Relaxed point defects in K2TeO3 (P-3)

Each is one defect in a periodic cell, named by the atoms that it adds and removes. Nearby atoms may have rearranged, and its site needn't be the most stable one. Unless it was free, the lattice is the bulk crystal's, which may come from another functional.

One O vacancy (K24O35Te12, charge +2), loosely relaxed in r2SCAN:
71
Lattice="9.4391 5.4497 0 0 10.8993 0 0 0 14.0906" pbc="T T T"
K 9.434 8.948 0.693
K 6.21 3.64 0.81
K 3.309 9.106 0.823
O 7.505 6.023 1.632
O 4.245 11.583 1.617
O 3.569 3.469 1.652
O 4.795 6.933 1.666
O 1.503 1.494 1.751
O 0.972 8.048 1.814
O 6.937 8.844 1.798
O 7.825 12.347 1.76
Te 3.154 1.882 2.526
Te 6.409 7.222 2.541
O 0.571 5.314 2.832
Te 9.234 12.604 2.9
K 0.092 10.746 3.328
K 3.269 5.542 3.513
K 6.107 10.864 3.533
Te 0.068 3.903 4.181
Te 6.28 3.685 4.484
Te 3.066 9.124 4.487
O 1.562 3.894 5.237
O 8.333 10.309 5.216
O 7.924 15.064 5.22
O 2.426 7.563 5.281
O 1.974 10.404 5.29
O 5.136 4.826 5.405
O 4.645 9.392 5.437
O 5.962 12.985 5.376
K 6.062 7.23 6.238
K 3.281 12.718 6.173
K 9.301 12.846 6.331
K 3.069 5.507 7.045
K 0.021 10.817 7.104
K 6.279 10.906 7.067
K 6.22 3.638 7.924
K 0.045 3.73 7.932
K 3.133 9.123 7.936
O 1.506 1.507 8.617
O 7.39 6.052 8.615
O 6.858 8.832 8.638
O 3.588 3.428 8.657
O 1.078 6.061 8.749
O 4.698 6.969 8.672
O 4.23 11.545 8.686
O 7.824 12.404 8.719
O 0.513 8.841 8.751
Te 3.096 1.858 9.525
Te 6.328 7.28 9.522
Te 9.42 12.734 9.621
K 0.016 0.04 10.535
K 3.171 5.489 10.544
K 6.277 10.908 10.558
Te 0.037 3.703 11.524
Te 3.152 9.087 11.566
Te 6.339 14.541 11.555
O 8.94 7.566 12.342
O 1.63 4.008 12.435
O 5.213 4.862 12.395
O 4.779 9.386 12.422
O 2.093 10.352 12.425
O 8.377 10.355 12.422
O 5.849 12.981 12.441
O 7.935 14.915 12.438
O 2.593 7.553 12.461
K 6.332 7.244 13.172
K 3.213 12.753 13.185
K 9.406 12.763 13.253
K 0.053 0.071 13.963
K 3.21 5.488 14.015
K 6.316 10.88 14.067

One O vacancy (K24O35Te12, charge +1, atomic moments summing to 0.7 μB), relaxed in r2SCAN:
71
Lattice="9.4391 5.4497 0 0 10.8993 0 0 0 14.0906" pbc="T T T"
K 6.285 10.886 0
K 0.013 3.683 0.786
K 3.137 9.051 0.834
K 6.335 14.55 0.834
O 0.495 8.824 1.649
O 4.137 11.476 1.626
O 3.708 3.406 1.679
O 1.101 6.044 1.668
O 7.418 6.055 1.666
O 4.718 6.995 1.73
O 7.808 12.365 1.684
O 6.909 8.863 1.828
O 1.469 1.639 1.877
Te 9.427 12.712 2.526
Te 3.184 1.863 2.573
Te 6.346 7.26 2.587
K 0.029 10.821 3.415
K 3.14 5.475 3.482
K 6.229 10.93 3.503
Te 9.418 9.062 4.38
Te 6.295 3.673 4.506
Te 3.087 9.077 4.507
O 7.875 15.095 5.345
O 1.539 3.679 5.388
O 5.086 4.793 5.368
O 2.592 7.51 5.391
O 4.698 9.44 5.369
O 8.321 10.204 5.354
O 1.986 10.316 5.359
O 5.967 12.979 5.41
K 6.024 7.2 6.222
K 3.313 12.624 6.205
K 9.326 12.793 6.187
K 3.077 5.404 7.059
K 0.038 10.834 7.126
K 6.273 10.877 7.068
K 6.273 3.63 7.917
K 3.134 9.051 7.925
K 0.017 3.689 7.965
O 1.513 1.505 8.687
O 3.653 3.376 8.714
O 1.096 6.032 8.736
O 7.41 6.042 8.652
O 4.698 6.903 8.686
O 0.514 8.818 8.728
O 6.817 8.808 8.655
O 4.215 11.48 8.703
O 7.835 12.364 8.68
Te 6.315 7.252 9.545
Te 3.123 1.813 9.573
Te 9.423 12.706 9.588
K 3.167 5.456 10.582
K 0.019 10.905 10.596
K 6.292 10.892 10.571
Te 0.016 3.644 11.547
Te 6.322 3.649 11.556
Te 3.164 9.09 11.554
O 1.629 3.969 12.414
O 5.209 4.857 12.429
O 2.614 7.538 12.419
O 8.929 7.53 12.408
O 4.789 9.383 12.413
O 2.099 10.347 12.42
O 8.358 10.322 12.412
O 5.819 12.967 12.396
O 7.925 14.899 12.433
K 3.206 1.853 13.231
K 6.327 7.246 13.239
K 9.434 12.727 13.224
K 0.054 0.046 14.082
K 3.172 5.472 14.083

One K vacancy (K23O36Te12, charge -1), loosely relaxed in r2SCAN:
71
Lattice="9.4391 5.4497 0 0 10.8993 0 0 0 14.0906" pbc="T T T"
K 0.001 0.004 0.119
K 3.15 5.449 0.108
K 3.197 9.149 0.856
K 9.358 9.1 0.857
K 6.33 14.455 0.855
O 1.638 1.671 1.374
O 7.181 6.036 1.376
O 0.62 8.652 1.376
O 6.764 8.823 1.656
O 4.259 11.533 1.655
O 7.858 12.341 1.656
O 3.813 3.431 1.842
O 1.07 5.891 1.842
O 4.568 7.034 1.839
Te 3.105 1.835 2.492
Te 6.302 7.222 2.494
Te 0.036 7.296 2.492
K 6.293 10.897 3.435
K 3.149 5.45 3.609
Te 9.407 9.054 4.545
Te 3.141 9.127 4.551
Te 6.336 14.514 4.551
O 4.876 9.311 5.202
O 8.374 10.458 5.202
O 5.634 12.917 5.202
O 1.583 4.007 5.387
O 5.18 4.814 5.389
O 2.676 7.526 5.386
O 8.822 7.698 5.663
O 2.264 10.316 5.666
O 7.804 14.684 5.666
K 3.114 1.897 6.186
K 6.246 7.194 6.184
K 0.083 7.252 6.186
K 0.002 10.899 6.922
K 6.293 10.897 6.934
K 3.148 5.451 7.053
K 3.158 9.093 7.935
K 9.428 9.085 7.938
K 6.299 14.521 7.937
O 1.537 1.486 8.736
O 3.662 3.392 8.74
O 1.11 6.033 8.741
O 7.387 6.036 8.738
O 4.673 6.923 8.74
O 0.522 8.826 8.736
O 6.786 8.84 8.723
O 4.267 11.503 8.722
O 7.832 12.354 8.72
Te 6.291 7.271 9.591
Te 3.155 12.717 9.59
Te 9.438 12.71 9.59
K 6.295 10.9 10.542
K 3.148 5.45 10.591
K 0.002 10.899 10.565
Te 0.004 3.64 11.542
Te 6.288 3.634 11.543
Te 3.151 9.077 11.543
O 1.61 3.995 12.413
O 5.176 4.847 12.412
O 2.656 7.507 12.412
O 8.92 7.522 12.393
O 4.768 9.426 12.393
O 2.054 10.312 12.394
O 8.333 10.317 12.392
O 5.781 12.957 12.393
O 7.906 14.865 12.395
K 3.144 1.827 13.196
K 0.013 7.265 13.197
K 6.286 7.258 13.197
K 6.294 10.899 14.08

One Te vacancy (K24O36Te11, charge -4), loosely relaxed in r2SCAN:
71
Lattice="9.4391 5.4497 0 0 10.8993 0 0 0 14.0906" pbc="T T T"
K 3.117 5.499 0.188
K 0.063 10.903 0.195
K 6.257 10.851 0.195
K 9.43 9.085 0.809
K 3.144 9.078 0.982
K 6.297 3.641 1.076
O 4.784 7.007 1.552
O 0.53 8.703 1.552
O 4.11 11.533 1.556
O 3.715 3.383 1.82
O 7.372 6.003 1.812
O 7.797 12.423 1.817
O 1.474 1.675 1.944
O 0.966 5.9 1.925
O 6.988 8.795 1.936
Te 3.149 1.875 2.823
Te 6.34 7.238 2.816
Te 9.387 12.689 2.815
K 3.26 5.475 3.482
K 6.219 10.991 3.49
K 9.402 16.241 3.489
K 0.005 3.626 3.796
O 2.454 3.066 4.385
O 7.712 7.25 4.376
O 8.72 11.487 4.371
Te 3.151 9.079 4.672
Te 6.294 3.64 4.811
O 2.988 7.462 5.597
O 4.629 9.752 5.6
O 1.827 10.029 5.59
O 5.118 4.75 5.725
O 5.92 12.955 5.707
O 7.851 14.996 5.716
K 0.216 7.696 6.246
K 3.418 12.311 6.248
K 5.814 7.235 6.256
K 2.702 4.887 6.752
K 9.19 6.091 6.778
K 6.97 10.798 6.782
K 3.148 9.078 8.037
K 6.295 3.636 8.081
O 1.161 6.103 8.642
O 1.564 1.38 8.657
O 6.722 8.858 8.665
O 3.664 3.342 8.842
O 7.364 6.057 8.853
O 7.856 12.397 8.853
O 4.654 6.955 9.016
O 0.549 8.845 9.002
O 4.251 11.446 8.99
Te 3.056 1.793 9.68
Te 0.067 7.183 9.682
Te 6.336 7.363 9.694
K 3.137 5.435 10.605
K 9.436 5.458 10.614
K 6.304 10.9 10.617
Te 6.294 3.634 11.641
Te 3.142 9.084 11.597
Te 9.437 9.08 11.562
O 1.594 4.02 12.435
O 2.548 7.528 12.427
O 8.978 7.504 12.438
O 4.785 9.346 12.432
O 8.302 10.266 12.438
O 2.093 10.376 12.432
O 5.174 4.859 12.479
O 5.791 12.955 12.486
O 7.911 14.891 12.485
K 3.151 1.874 13.52
K 6.336 7.235 13.516
K 9.386 12.694 13.517

One Te vacancy (K24O36Te11, charge -3, atomic moments summing to 0.8 μB), loosely relaxed in r2SCAN:
71
Lattice="9.4391 5.4497 0 0 10.8993 0 0 0 14.0906" pbc="T T T"
K 0.032 0.031 0.169
K 3.109 5.465 0.165
K 6.297 10.855 0.16
K 0.006 3.632 0.777
K 6.286 3.631 1.026
K 3.148 9.089 0.978
O 4.749 6.997 1.566
O 0.536 8.743 1.575
O 4.159 11.518 1.569
O 7.812 12.424 1.748
O 3.706 3.372 1.761
O 7.355 6 1.758
O 1.48 1.623 1.88
O 1.001 5.922 1.874
O 6.965 8.807 1.874
Te 6.342 7.247 2.743
Te 9.392 12.683 2.741
Te 3.14 1.871 2.752
K 3.25 5.446 3.518
K 6.239 10.988 3.508
K 9.387 16.267 3.523
K 9.438 9.082 3.817
O 2.436 2.989 4.278
O 7.654 7.296 4.272
O 8.781 11.526 4.268
Te 3.148 9.082 4.674
Te 6.296 14.53 4.773
O 2.986 7.462 5.591
O 4.627 9.752 5.596
O 1.823 10.025 5.591
O 5.123 4.761 5.665
O 5.903 12.953 5.672
O 7.856 14.984 5.674
K 5.905 7.24 6.244
K 0.175 7.616 6.247
K 3.361 12.391 6.244
K 2.977 5.213 7.1
K 9.326 5.71 7.11
K 6.574 10.869 7.109
K 3.149 9.082 8.039
K 6.292 3.634 8.064
O 1.667 1.31 8.768
O 1.178 6.235 8.759
O 6.598 8.8 8.767
O 3.7 3.341 8.912
O 7.34 6.024 8.913
O 4.59 6.805 8.851
O 0.46 8.971 8.858
O 4.398 11.469 8.854
O 7.844 12.435 8.911
Te 6.187 7.252 9.7
Te 0.046 7.361 9.7
Te 3.211 12.63 9.702
K 3.107 5.421 10.668
K 9.436 5.499 10.672
K 6.339 10.877 10.669
Te 0.001 3.633 11.534
Te 3.139 9.083 11.617
Te 6.296 14.533 11.631
O 1.619 3.914 12.413
O 8.875 7.543 12.415
O 4.776 9.375 12.45
O 8.389 10.343 12.414
O 5.164 4.84 12.482
O 2.58 7.518 12.451
O 2.069 10.348 12.46
O 5.816 12.949 12.48
O 7.905 14.91 12.484
K 6.286 7.213 13.462
K 3.196 12.735 13.469
K 9.397 12.751 13.46

One interstitial O atom (K24O37Te12, charge -2), loosely relaxed in r2SCAN:
73
Lattice="9.4391 5.4497 0 0 10.8993 0 0 0 14.0906" pbc="T T T"
K 6.287 10.824 0.005
K 0.245 3.508 0.845
K 3.023 9.322 0.87
K 5.956 14.274 1.084
O 3.115 3.364 1.354
O 1.533 1.125 1.473
O 7.226 5.972 1.545
O 4.285 11.624 1.536
O 7.858 12.306 1.548
O 1.114 6.004 1.708
O 4.618 7.102 1.697
O 0.501 8.779 1.671
O 6.921 8.797 1.673
Te 3.062 1.833 2.454
Te 6.29 7.258 2.51
Te 9.401 12.665 2.52
K 3.265 5.231 3.493
K 0.014 10.892 3.512
K 6.201 11.095 3.511
O 4.753 13.612 3.495
Te 0.065 3.664 4.505
Te 3.175 9.076 4.507
Te 6.406 14.502 4.561
O 4.848 9.218 5.321
O 8.363 10.335 5.316
O 2.526 7.547 5.35
O 8.961 7.554 5.359
O 1.617 4.014 5.464
O 5.154 4.678 5.481
O 2.25 10.376 5.464
O 6.372 12.962 5.65
O 7.909 15.238 5.568
K 3.529 2.065 5.931
K 6.446 6.974 6.151
K 9.205 12.832 6.176
K 3.169 5.51 7.005
K 6.328 10.784 7.035
K 0.181 10.988 7.057
K 3.16 9.064 7.842
K 0.063 3.653 7.858
K 6.429 14.564 7.883
O 3.725 3.381 8.654
O 4.737 6.974 8.715
O 4.221 11.445 8.69
O 1.14 6.02 8.75
O 7.453 6.071 8.771
O 0.559 8.815 8.767
O 6.891 8.861 8.829
O 7.862 12.349 8.814
O 1.525 1.562 8.875
Te 0.055 7.245 9.635
Te 6.333 7.279 9.626
Te 3.223 12.745 9.571
K 3.193 5.419 10.523
K 0.013 10.89 10.56
K 6.266 10.914 10.579
Te 3.129 9.053 11.483
Te 9.409 9.084 11.475
Te 6.255 14.483 11.535
O 1.602 3.99 12.292
O 2.571 7.472 12.283
O 2.017 10.261 12.349
O 7.937 14.771 12.264
O 5.237 4.878 12.403
O 8.913 7.519 12.355
O 4.73 9.351 12.385
O 8.32 10.312 12.351
O 5.737 12.947 12.444
K 3.027 1.77 13.224
K 9.402 12.67 13.25
K 6.306 7.259 13.256
K 3.136 5.54 14.062
K 9.297 16.242 14.061

One interstitial O atom (K24O37Te12, charge -1, atomic moments summing to 0.8 μB), loosely relaxed in r2SCAN:
73
Lattice="9.4391 5.4497 0 0 10.8993 0 0 0 14.0906" pbc="T T T"
K 0.219 3.554 0.831
K 3.085 9.242 0.849
K 6.037 14.35 0.987
O 3.176 3.372 1.296
O 4.304 11.62 1.483
O 1.525 1.176 1.618
O 7.266 5.943 1.617
O 7.855 12.351 1.597
O 1.113 6.007 1.705
O 4.644 7.054 1.7
O 0.538 8.793 1.674
O 6.926 8.78 1.686
Te 3.134 1.861 2.384
Te 6.301 7.244 2.534
Te 9.429 12.687 2.53
K 3.214 5.303 3.495
K 0.018 10.89 3.513
K 6.251 11.028 3.517
O 4.748 13.617 3.502
Te 0.034 3.643 4.489
Te 3.17 9.085 4.483
Te 6.33 14.47 4.633
O 2.535 7.552 5.329
O 4.828 9.266 5.317
O 8.353 10.326 5.314
O 1.614 3.978 5.411
O 8.929 7.539 5.352
O 2.211 10.391 5.4
O 7.93 15.174 5.411
O 5.147 4.699 5.531
O 6.301 12.957 5.719
K 3.436 1.99 6.026
K 6.384 7.07 6.174
K 9.242 12.779 6.186
K 3.125 5.502 7.023
K 0.129 10.965 7.038
K 6.331 10.766 7.078
K 3.143 9.072 7.842
K 0.048 3.637 7.867
K 6.381 14.54 7.962
O 3.696 3.375 8.656
O 1.112 6.019 8.741
O 7.433 6.047 8.735
O 4.723 6.971 8.703
O 0.522 8.814 8.71
O 4.229 11.458 8.669
O 1.527 1.521 8.803
O 6.89 8.836 8.833
O 7.837 12.349 8.811
Te 6.323 7.25 9.616
Te 0.035 7.259 9.616
Te 3.197 12.726 9.556
K 3.185 5.429 10.521
K 0.014 10.89 10.557
K 6.276 10.9 10.586
Te 3.138 9.082 11.495
Te 9.429 9.07 11.492
Te 6.269 14.502 11.55
O 1.626 3.984 12.294
O 2.57 7.496 12.277
O 7.934 14.814 12.311
O 5.231 4.871 12.431
O 8.945 7.518 12.404
O 4.739 9.356 12.407
O 2.034 10.285 12.382
O 8.35 10.311 12.364
O 5.769 12.955 12.454
K 3.083 1.793 13.145
K 9.414 12.693 13.238
K 6.323 7.253 13.263
K 3.132 5.564 14.029
K 6.335 10.828 14.082
K 9.343 16.265 14.074

One interstitial K atom (K25O36Te12, charge +1), relaxed in r2SCAN:
73
Lattice="9.4391 5.4497 0 0 10.8993 0 0 0 14.0906" pbc="T T T"
K 3.126 5.347 0.061
K 5.363 11.717 0.726
K 6.479 3.895 0.876
K 3.067 8.974 1.013
K 9.435 8.976 1.001
O 7.794 12.215 1.412
O 1.499 1.495 1.635
O 3.931 2.949 1.617
O 0.349 8.781 1.573
O 6.584 8.99 1.601
O 1.082 6 1.664
O 7.497 6.3 1.66
O 4.713 6.809 1.676
Te 9.306 12.643 2.417
Te 6.266 7.397 2.521
O 3.817 11.14 2.619
Te 2.921 1.862 2.766
K 9.404 16.299 3.529
K 3.116 5.513 3.624
K 6.28 10.855 3.751
Te 0 3.639 4.546
Te 6.274 3.653 4.502
Te 3.145 9.055 4.531
O 5.186 4.916 5.323
O 2.042 10.346 5.297
O 1.601 3.986 5.419
O 8.92 7.507 5.366
O 4.732 9.406 5.446
O 8.332 10.301 5.417
O 5.71 13.005 5.363
O 7.88 14.867 5.378
O 2.584 7.533 5.458
K 6.292 7.275 6.221
K 9.436 12.737 6.219
K 3.125 12.697 6.253
K 0.018 10.893 7.012
K 3.138 5.47 7.09
K 6.295 10.923 7.067
K 0.007 3.656 7.881
K 6.294 3.658 7.895
K 3.169 9.075 7.892
O 0.578 8.838 8.645
O 1.541 1.494 8.709
O 4.709 6.945 8.735
O 4.244 11.514 8.705
O 7.852 12.442 8.694
O 3.672 3.411 8.771
O 1.095 6.021 8.778
O 7.413 6.039 8.765
O 6.848 8.842 8.771
Te 3.144 1.828 9.584
Te 0.022 7.317 9.577
Te 6.312 7.273 9.612
K 6.303 11.001 10.387
K 0.025 10.834 10.451
K 3.177 5.52 10.58
Te 0.17 3.611 11.365
O 8.792 10.725 11.504
Te 6.295 14.477 11.599
Te 3.294 9.209 11.698
O 1.668 3.939 12.407
O 1.979 10.301 12.435
O 7.879 14.999 12.426
O 5.116 4.704 12.493
O 2.92 7.595 12.547
O 5.936 12.883 12.499
O 8.6 8.06 12.587
O 4.761 9.756 12.715
K 3.085 1.885 13.137
K 0.16 7.498 13.101
K 6.024 7.165 13.239
K 7.233 10.27 13.427
K 9.41 5.588 14.036

O in place of one K atom (K23O37Te12, charge +1), loosely relaxed in r2SCAN:
72
Lattice="9.4391 5.4497 0 0 10.8993 0 0 0 14.0906" pbc="T T T"
K 2.034 5.075 0.001
K 6.689 10.59 0.099
K 6.286 3.656 0.871
K 3.163 9.263 0.877
O 3.659 3.579 1.679
O 1.125 7.714 1.704
O 5.319 7.971 1.672
O 7.434 6.07 1.754
O 4.16 11.685 1.763
O 7.796 12.434 1.837
O 0.547 2.544 1.948
O 1.584 1.53 2.055
O 0.502 5.106 2.429
O 7.76 8.972 2.542
Te 3.355 2.131 2.776
Te 6.652 7.371 2.808
Te 9.345 12.353 2.836
K 3.245 5.675 3.378
K 0.056 10.652 3.444
K 6.171 10.925 3.598
Te 9.438 9.023 3.691
O 1.798 3.444 4.233
Te 6.275 3.646 4.508
Te 3.145 9.099 4.495
O 8.773 7.5 4.562
O 8.751 10.317 4.859
O 5.102 4.843 5.313
O 2.546 7.526 5.295
O 7.871 14.993 5.346
O 4.762 9.355 5.381
O 2.071 10.343 5.367
O 5.871 12.98 5.431
K 6.274 7.189 6.198
K 3.175 12.726 6.186
K 9.358 12.811 6.219
K 3.12 5.488 6.996
K 9.427 5.553 6.973
K 6.239 10.885 7.067
K 9.348 9.194 7.745
K 6.289 3.642 7.94
K 3.078 9.089 7.909
O 1.085 6.124 8.618
O 7.35 6.079 8.642
O 4.64 6.956 8.597
O 0.39 8.9 8.648
O 4.169 11.528 8.618
O 1.472 1.614 8.657
O 3.638 3.43 8.676
O 6.789 8.846 8.699
O 7.803 12.339 8.7
Te 3.104 1.862 9.528
Te 6.225 7.273 9.528
Te 9.415 12.762 9.531
K 9.348 5.568 10.521
K 3.089 5.424 10.578
K 6.275 10.918 10.604
Te 9.334 9.193 11.389
Te 6.264 3.659 11.658
Te 3.033 9.129 11.661
O 8.219 7.821 11.972
O 1.534 3.275 12.141
O 4.877 4.562 12.512
O 2.742 7.493 12.512
O 4.621 9.658 12.487
O 8.822 10.619 12.474
O 7.729 15.311 12.534
O 1.814 10.214 12.572
O 6.172 12.926 12.558
K 5.817 7.073 13.19
K 3.489 12.649 13.247
K 9.342 13.178 13.252
K 9.35 6.33 13.877

O in place of one K atom (K23O37Te12, charge +3), loosely relaxed in r2SCAN:
72
Lattice="9.4391 5.4497 0 0 10.8993 0 0 0 14.0906" pbc="T T T"
K 3.278 5.502 0.011
K 9.4 16.102 0.017
K 3.229 9.217 0.744
K 6.166 14.351 0.719
K 0.125 3.645 0.899
O 5.864 6.012 1.503
O 3.417 3.322 1.623
O 6.784 8.719 1.637
O 7.923 12.507 1.623
O 1.136 5.952 1.746
O 0.811 8.773 1.753
O 4.288 11.545 1.824
O 1.282 0.809 2.326
Te 0.09 7.264 2.55
Te 6.287 7.319 2.712
Te 3.466 12.841 2.83
O 4.402 7.843 3.037
K 6.469 10.951 3.429
O 0.782 0.455 3.523
K 3.102 5.39 3.58
O 5.052 13.35 3.953
Te 3.261 8.991 4.188
Te 6.443 3.821 4.282
O 1.732 11.051 4.414
Te 9.427 8.93 4.584
O 5.393 5.028 5.192
O 4.536 9.82 5.227
O 8.331 10.284 5.234
O 2.642 7.691 5.33
O 1.622 3.938 5.367
O 7.298 13.831 5.632
O 8.859 7.554 5.68
K 0.109 7.017 6.221
K 3.107 1.85 6.28
K 6.246 7.447 6.281
K 6.438 10.97 7.046
K 9.348 16.235 6.999
K 3.186 5.444 7.054
K 0.068 3.498 8.025
K 6.261 3.651 8.038
K 3.247 9.099 7.957
O 1.624 1.274 8.624
O 0.622 8.792 8.649
O 4.376 11.526 8.63
O 3.596 3.346 8.69
O 1.121 5.978 8.69
O 7.422 6.035 8.709
O 4.708 6.899 8.698
O 6.791 8.835 8.679
O 7.87 12.411 8.776
Te 3.184 12.634 9.532
Te 0.088 7.259 9.556
Te 6.317 7.265 9.561
K 3.174 5.421 10.584
K 0.044 10.851 10.569
K 6.353 10.867 10.567
Te 6.325 14.479 11.53
Te 3.178 9.091 11.571
Te 0.086 3.528 11.671
O 5.276 4.856 12.378
O 2.707 7.52 12.446
O 4.792 9.439 12.43
O 5.73 12.937 12.383
O 7.947 14.729 12.402
O 1.668 4.018 12.513
O 8.352 10.17 12.481
O 2.078 10.3 12.466
O 9.123 7.426 12.626
K 6.382 7.309 13.115
K 0.099 7.121 13.217
K 3.153 12.715 13.163
K 6.356 10.906 14.052

O in place of one K atom (K23O37Te12, charge -1), loosely relaxed in r2SCAN:
72
Lattice="9.4391 5.4497 0 0 10.8993 0 0 0 14.0906" pbc="T T T"
K 3.102 5.571 0.142
K 0.023 10.907 0.083
K 3.425 9.291 0.844
K 6.177 3.641 0.905
K 9.419 8.998 0.871
O 0.895 8.519 0.984
O 1.688 1.579 1.373
O 7.217 6.08 1.392
O 6.755 8.864 1.586
O 4.397 11.724 1.573
O 7.897 12.507 1.594
O 3.668 3.54 1.85
O 4.59 7.049 1.862
O 1.049 5.81 2.085
Te 0.149 7.398 2.209
Te 3.146 1.869 2.487
Te 6.33 7.283 2.488
K 6.343 10.971 3.375
K 3.217 5.461 3.743
O 0.199 8.18 3.829
Te 9.387 9.033 4.552
Te 3.098 9.113 4.566
Te 6.403 14.573 4.647
O 5.362 13.035 4.796
O 4.847 9.533 5.069
O 8.295 10.378 5.229
O 1.533 4.03 5.432
O 5.283 4.903 5.502
O 2.935 7.54 5.558
O 8.818 7.621 5.608
O 2.189 10.273 5.683
O 7.591 14.265 6.026
K 3.02 1.845 6.151
K 0.203 7.135 6.199
K 6.143 7.425 6.171
K 6.283 11.198 6.828
K 9.346 16.238 6.882
K 3.149 5.432 7.12
K 9.346 9.044 7.908
K 3.216 9.126 7.93
K 6.188 3.829 8.117
O 6.646 8.94 8.637
O 1.513 1.469 8.665
O 0.583 8.84 8.743
O 4.27 11.586 8.666
O 3.579 3.441 8.842
O 1.03 5.996 8.752
O 7.443 6.186 8.801
O 4.673 6.887 8.841
O 7.779 12.46 8.783
Te 3.096 1.805 9.575
Te 6.288 7.395 9.61
Te 9.428 12.745 9.585
K 0.007 0.038 10.544
K 6.259 10.967 10.487
K 3.109 5.484 10.626
Te 0.03 3.661 11.549
Te 3.163 9.134 11.521
Te 6.238 3.722 11.578
O 2.639 7.555 12.349
O 8.302 10.348 12.3
O 8.947 7.562 12.433
O 4.771 9.459 12.402
O 2.065 10.37 12.368
O 5.815 13.004 12.389
O 7.875 14.977 12.38
O 1.573 4.088 12.497
O 5.12 4.869 12.524
K 9.382 12.779 12.93
K 3.152 1.889 13.191
K 6.315 7.286 13.198
K 6.346 10.95 14.011

O in place of one K atom (K23O37Te12, charge -3), loosely relaxed in r2SCAN:
72
Lattice="9.4391 5.4497 0 0 10.8993 0 0 0 14.0906" pbc="T T T"
K 3.124 5.306 0.052
K 6.267 10.877 0.092
K 9.426 16.228 0.085
K 6.262 3.626 0.87
K 3.17 8.962 0.926
O 1.167 6.161 1.68
O 7.824 12.457 1.739
O 1.622 1.255 1.766
O 3.71 3.259 1.787
O 7.292 6.013 1.764
O 6.455 8.797 1.834
O 4.535 6.735 1.896
O 0.549 8.908 1.938
O 4.327 11.366 1.907
Te 0.013 7.262 2.61
Te 6.16 7.178 2.679
Te 3.17 12.606 2.663
K 9.393 5.513 3.548
K 3.015 5.336 3.567
K 6.366 10.882 3.596
Te 6.256 3.653 4.505
Te 3.159 9.09 4.503
Te 9.407 9.145 4.555
O 2.653 7.499 5.323
O 8.771 7.548 5.257
O 7.863 14.946 5.347
O 5.152 4.883 5.354
O 4.752 9.427 5.406
O 2.041 10.303 5.371
O 5.768 12.994 5.4
O 1.575 3.871 5.485
O 8.348 10.354 5.491
K 0.006 7.409 6.234
K 6.252 7.296 6.28
K 3.161 12.684 6.285
K 3.222 5.399 7.102
K 9.425 5.652 7.052
K 6.23 10.923 7.123
K 2.907 8.922 7.951
K 6.587 14.513 7.975
K 9.39 9.534 8.197
O 1.378 6.546 8.461
O 0.173 9.006 8.498
O 7.925 12.263 8.616
O 1.56 1.677 8.656
O 6.746 8.838 8.675
O 3.859 3.341 8.822
O 7.356 6.073 8.753
O 4.659 6.942 8.832
O 4.137 11.398 8.771
Te 0.049 7.342 9.546
Te 3.14 1.819 9.629
Te 6.294 7.315 9.639
K 2.926 5.478 10.607
K 0.013 10.818 10.589
K 6.55 10.876 10.648
O 9.408 10.984 10.601
Te 3.166 8.978 11.636
Te 9.38 8.981 11.614
Te 6.287 14.491 11.639
O 1.556 4.04 12.427
O 4.811 9.359 12.41
O 5.573 12.957 12.423
O 5.266 4.909 12.465
O 9.272 7.254 12.472
O 2.095 10.241 12.476
O 2.696 7.467 12.609
O 7.865 14.642 12.613
O 8.069 9.757 12.707
K 0.042 6.693 13.111
K 2.733 1.832 13.31
K 6.678 7.476 13.373

O in place of one K atom (K23O37Te12, charge +2, atomic moments summing to 0.8 μB), loosely relaxed in r2SCAN:
72
Lattice="9.4391 5.4497 0 0 10.8993 0 0 0 14.0906" pbc="T T T"
K 2.102 5.08 0.008
K 6.674 10.637 0.117
K 6.286 3.668 0.895
K 3.162 9.27 0.909
O 3.658 3.566 1.663
O 1.09 7.796 1.687
O 5.26 7.879 1.692
O 0.528 2.562 1.845
O 7.448 6.065 1.761
O 4.17 11.674 1.767
O 7.789 12.444 1.833
O 1.595 1.535 1.962
O 0.53 5.144 2.364
O 7.719 8.989 2.449
Te 3.339 2.124 2.761
Te 6.662 7.376 2.801
Te 9.349 12.376 2.82
K 3.247 5.672 3.386
K 0.087 10.645 3.433
Te 9.423 9.036 3.593
K 6.171 10.939 3.613
O 1.771 3.396 4.154
O 8.716 7.519 4.448
Te 6.274 3.646 4.532
Te 3.162 9.087 4.532
O 8.77 10.327 4.773
O 5.119 4.86 5.342
O 2.559 7.519 5.336
O 4.775 9.343 5.425
O 2.086 10.343 5.385
O 7.882 14.978 5.357
O 5.85 12.989 5.463
K 3.168 1.85 6.197
K 6.296 7.192 6.208
K 9.358 12.787 6.225
K 0.006 0.055 6.998
K 3.164 5.527 7.062
K 6.2 10.899 7.113
K 9.37 9.2 7.634
K 3.07 9.104 7.926
K 6.295 14.531 7.947
O 1.437 1.651 8.689
O 3.634 3.439 8.689
O 1.057 6.057 8.69
O 7.373 6.082 8.66
O 4.677 7.016 8.681
O 0.415 8.855 8.665
O 4.13 11.526 8.672
O 7.79 12.332 8.72
O 6.878 8.869 8.773
Te 3.077 1.889 9.553
Te 6.292 7.287 9.571
Te 9.395 12.739 9.562
K 9.378 5.486 10.521
K 3.12 5.46 10.587
K 6.217 10.966 10.614
Te 9.32 9.17 11.352
Te 6.256 3.651 11.668
Te 3.043 9.127 11.67
O 8.253 7.759 11.924
O 1.547 3.331 12.072
O 8.75 10.616 12.364
O 4.877 4.572 12.508
O 2.729 7.492 12.508
O 4.635 9.632 12.501
O 7.727 15.299 12.535
O 1.836 10.223 12.58
O 6.148 12.926 12.574
K 5.76 7.07 13.219
K 3.477 12.612 13.277
K 9.366 13.206 13.259
K 9.323 6.237 13.89
